Relaxed structures: Ti2Ni3

The amount of Pt in Ti2Ni3 was varied, by putting it in place of one Ni atom (next to 7 Ni and 5 Ti) in cells of 20 and 10 atoms. In each cell the atoms and the lattice relaxed.

Ti2Ni3 (Cmcm), relaxed in r2SCAN+rVV10:
{"group": "Cmcm", "cell": {"a": 13.206, "b": 4.422, "c": 4.28}, "sites": [["Ni", "4c", 0, 0.2995, 0.25], ["Ni", "8g", 0.2004, 0.2993, 0.25], ["Ti", "8g", 0.1093, 0.2282, 0.75]]}

Ti2Ni3 (Cmcm), relaxed in HSE03:
{"group": "Cmcm", "cell": {"a": 13.295, "b": 4.395, "c": 4.319}, "sites": [["Ni", "4c", 0, 0.2909, 0.25], ["Ni", "8g", 0.1981, 0.2808, 0.25], ["Ti", "8g", 0.1103, 0.2371, 0.75]]}

Pt substituting for Ni (next to 7 Ni and 5 Ti) in Ti2Ni3 (Cmcm), 8.33% Pt, relaxed in r2SCAN:
20
Lattice="0.0334 4.4655 4.3246 -0.0334 -4.4655 4.3246 6.6633 -2.1828 0" pbc="T T T"
Ni 2.647 -1.305 1.081
Ti 5.236 -1.195 1.081
Ni -0.014 -3.113 3.233
Ni 2.64 -3.119 3.233
Ti 1.408 -1.004 3.197
Ni 4.03 -0.874 3.18
Ti 5.209 1.236 3.228
Ti 5.175 -3.229 3.259
Ni 2.673 1.346 3.254
Ni 0.02 1.352 3.254
Ni 3.969 -3.601 5.406
Ti 1.416 -3.462 5.406
Ni 6.596 -3.537 5.406
Pt 2.687 -1.285 5.406
Ti 5.277 -1.172 5.406
Ni 6.675 0.926 5.406
Ni 4.072 1.013 5.406
Ti 1.48 1.071 5.406
Ti 1.408 -1.004 7.614
Ni 4.03 -0.874 7.632

Pt substituting for Ni (next to 7 Ni and 5 Ti) in Ti2Ni3 (Cmcm), 8.33% Pt, relaxed in PBEsol:
20
Lattice="0.0345 4.4507 4.3015 -0.0345 -4.4507 4.3015 6.617 -2.1735 0" pbc="T T T"
Ni 2.635 -1.307 1.075
Ti 5.203 -1.199 1.075
Ti 5.141 -3.209 3.243
Ni -0.016 -3.101 3.218
Ni 2.624 -3.1 3.218
Ti 1.393 -0.99 3.182
Ni 3.996 -0.86 3.166
Ti 5.175 1.242 3.209
Ni 0.019 1.349 3.234
Ni 2.659 1.351 3.234
Ni 3.94 -3.593 5.377
Ti 1.401 -3.458 5.377
Ni 6.553 -3.525 5.377
Pt 2.673 -1.293 5.377
Ti 5.25 -1.176 5.377
Ni 6.628 0.925 5.377
Ni 4.038 0.997 5.377
Ti 1.469 1.061 5.377
Ti 1.393 -0.99 7.572
Ni 3.996 -0.86 7.587

Pt substituting for Ni (next to 7 Ni and 5 Ti) in Ti2Ni3 (Cmcm), 8.33% Pt, relaxed in r2SCAN+rVV10:
20
Lattice="0.034 4.4542 4.3095 -0.034 -4.4542 4.3095 6.6406 -2.1762 0" pbc="T T T"
Ni 2.641 -1.307 1.077
Ti 5.22 -1.196 1.077
Ti 5.158 -3.216 3.248
Ni -0.015 -3.103 3.223
Ni 2.633 -3.106 3.222
Ti 1.401 -0.996 3.186
Ni 4.013 -0.865 3.169
Ti 5.192 1.239 3.216
Ni 2.667 1.348 3.242
Ni 0.019 1.351 3.241
Ni 3.953 -3.596 5.387
Ti 1.409 -3.458 5.387
Ni 6.575 -3.528 5.387
Pt 2.681 -1.287 5.387
Ti 5.263 -1.172 5.387
Ni 6.652 0.924 5.387
Ni 4.056 1.004 5.387
Ti 1.474 1.064 5.387
Ti 1.401 -0.996 7.588
Ni 4.013 -0.865 7.605

Pt substituting for Ni (next to 7 Ni and 5 Ti) in Ti2Ni3 (Cmcm), 8.33% Pt, relaxed in HSE06:
20
Lattice="0.0234 4.4245 4.3418 -0.0234 -4.4245 4.3418 6.6903 -2.1779 0" pbc="T T T"
Ni 2.629 -1.222 1.085
Ti 5.244 -1.153 1.085
Ni 2.629 -3.165 3.249
Ni -0.008 -3.114 3.236
Ti 1.43 -1.035 3.209
Ni 4.075 -0.951 3.19
Ti 5.213 1.176 3.248
Ti 5.19 -3.249 3.265
Ni 0.015 1.311 3.277
Ni 2.652 1.26 3.263
Ni 4.033 -3.5 5.427
Ni 6.631 -3.485 5.427
Ti 1.44 -3.402 5.427
Pt 2.673 -1.21 5.427
Ti 5.273 -1.146 5.427
Ni 6.695 0.925 5.427
Ti 1.484 1.099 5.427
Ni 4.099 1.067 5.427
Ti 1.43 -1.035 7.646
Ni 4.075 -0.951 7.665

Pt substituting for Ni (next to 7 Ni and 5 Ti) in Ti2Ni3 (Cmcm), 16.7% Pt, relaxed in r2SCAN:
10
Lattice="0 0 4.3375 -0.0715 -4.5173 0 6.765 2.3656 0" pbc="T T T"
Ti 1.407 -3.456 1.084
Pt 2.686 -1.29 1.084
Ti 5.32 -1.18 1.084
Ni 4.107 0.967 1.084
Ni 6.677 0.959 1.084
Ni -0.032 -3.127 3.253
Ni 2.623 -3.121 3.253
Ti 1.352 -0.985 3.253
Ni 4.091 -0.816 3.253
Ti 5.236 1.29 3.253

Pt substituting for Ni (next to 7 Ni and 5 Ti) in Ti2Ni3 (Cmcm), 16.7% Pt, relaxed in PBEsol:
10
Lattice="0 0 4.3103 -0.0754 -4.5066 0 6.7123 2.3666 0" pbc="T T T"
Ti 1.392 -3.457 1.078
Pt 2.673 -1.303 1.078
Ti 5.288 -1.187 1.078
Ni 4.067 0.95 1.078
Ni 6.626 0.962 1.078
Ni -0.037 -3.114 3.233
Ni 2.604 -3.095 3.233
Ti 1.335 -0.965 3.233
Ni 4.044 -0.793 3.233
Ti 5.193 1.302 3.233

Pt substituting for Ni (next to 7 Ni and 5 Ti) in Ti2Ni3 (Cmcm), 16.7% Pt, relaxed in r2SCAN+rVV10:
10
Lattice="0 0 4.3209 -0.0732 -4.5067 0 6.7417 2.363 0" pbc="T T T"
Ti 1.4 -3.453 1.08
Pt 2.681 -1.294 1.08
Ti 5.306 -1.18 1.08
Ni 4.09 0.958 1.08
Ni 6.655 0.959 1.08
Ni -0.034 -3.117 3.241
Ni 2.615 -3.107 3.241
Ti 1.344 -0.976 3.241
Ni 4.07 -0.804 3.241
Ti 5.217 1.296 3.241

Pt substituting for Ni (next to 7 Ni and 5 Ti) in Ti2Ni3 (Cmcm), 16.7% Pt, relaxed in HSE03:
10
Lattice="0 0 4.3582 -0.0515 -4.4762 0 6.7858 2.3137 0" pbc="T T T"
Ti 1.426 -3.398 1.09
Pt 2.677 -1.225 1.09
Ti 5.326 -1.159 1.09
Ni 6.709 0.945 1.09
Ni 4.151 1.009 1.09
Ni 2.625 -3.16 3.269
Ni -0.02 -3.126 3.269
Ti 1.38 -1.019 3.269
Ni 4.147 -0.901 3.269
Ti 5.251 1.22 3.269

Pt substituting for Ni (next to 7 Ni and 5 Ti) in Ti2Ni3 (Cmcm), 16.7% Pt, relaxed in HSE06:
10
Lattice="0 0 4.3549 -0.0515 -4.47 0 6.7856 2.3106 0" pbc="T T T"
Ti 1.426 -3.389 1.089
Pt 2.676 -1.217 1.089
Ti 5.325 -1.155 1.089
Ni 6.709 0.942 1.089
Ni 4.153 1.013 1.089
Ni 2.624 -3.159 3.266
Ni -0.02 -3.121 3.266
Ti 1.379 -1.02 3.266
Ni 4.148 -0.906 3.266
Ti 5.25 1.214 3.266
